Relaxed surfaces of Ag2SnCl6 (R-3)

Miller indices refer to the conventional cell with roughly a = 6.9 Å, c = 18.7 Å. A slab's termination, or an adsorbate's site, needn't be the most stable one. Unless it was free, the lattice is the bulk crystal's, which may come from another functional.

A (0001) slab (6 Ag, 18 Cl and 3 Sn atoms), relaxed in r2SCAN+rVV10:
27
Lattice="6.6385 0 0 -3.3193 5.7491 0 0 0 28.5231" pbc="T T F"
Cl -0.885 1.808 7.165
Cl 2.196 4.079 7.165
Cl -1.311 5.611 7.165
Ag 3.319 1.916 8.302
Sn 0 0 8.565
Ag 0 3.833 8.991
Cl 4.653 0.139 10.017
Cl 1.113 1.65 10.017
Cl 4.191 3.96 10.017
Cl -1.168 2.197 12.849
Cl 2.001 3.639 12.849
Cl -0.833 5.662 12.849
Ag 0 0 13.745
Sn 0 3.833 14.262
Ag 3.319 1.916 14.778
Cl 0.833 2.003 15.674
Cl -2.001 4.026 15.674
Cl 1.168 5.469 15.674
Cl 2.206 0.267 18.506
Cl 5.305 1.777 18.506
Cl 2.447 3.705 18.506
Ag 0 3.833 19.532
Sn 3.319 1.916 19.958
Ag 0 0 20.221
Cl 4.204 0.109 21.359
Cl 1.311 2.054 21.359
Cl 4.442 3.587 21.359

A (10-17) slab (10 Ag, 30 Cl and 5 Sn atoms), relaxed in r2SCAN+rVV10:
45
Lattice="6.6385 0 0 -3.3193 14.5548 0 0 0 27.2011" pbc="T T F"
Cl -1.922 13.436 7.317
Cl 4.882 0.522 7.557
Cl 1.041 2.167 8.535
Ag 0.097 13.046 8.828
Sn -3.241 14.503 9.068
Cl 4.503 4.316 9.368
Ag 3.412 1.818 9.5
Cl 2.359 12.341 9.596
Cl 1.354 5.725 9.971
Cl 4.242 7.514 10.749
Cl -1.44 14.114 10.677
Cl 5.467 0.969 10.967
Ag 0.045 3.348 10.959
Sn 3.363 5.291 11.304
Cl 1.121 9.599 11.652
Ag 0.032 7.155 11.846
Cl 2.485 3.084 11.94
Cl -2.015 10.959 12.241
Cl 5.347 4.856 12.703
Cl 0.85 12.811 12.954
Cl 2.252 6.239 13.295
Ag 3.323 8.647 13.259
Sn 0 10.597 13.601
Cl 1.067 0.401 13.906
Ag 3.316 12.548 13.942
Cl -0.85 8.384 14.247
Cl 4.61 1.784 14.498
Cl 2.015 10.235 14.96
Cl 0.834 3.556 15.261
Ag -0.032 14.039 15.355
Cl -1.121 11.596 15.549
Sn -0.044 1.349 15.897
Ag 3.274 3.292 16.242
Cl 4.491 5.671 16.234
Cl 1.44 7.081 16.524
Cl 2.397 13.681 16.453
Cl 1.965 0.915 17.23
Cl 4.28 8.854 17.605
Ag -0.093 4.822 17.701
Cl 5.454 2.324 17.834
Sn 3.241 6.692 18.133
Ag -0.097 8.149 18.373
Cl 2.278 4.474 18.666
Cl 5.076 6.118 19.644
Cl 1.922 7.759 19.885
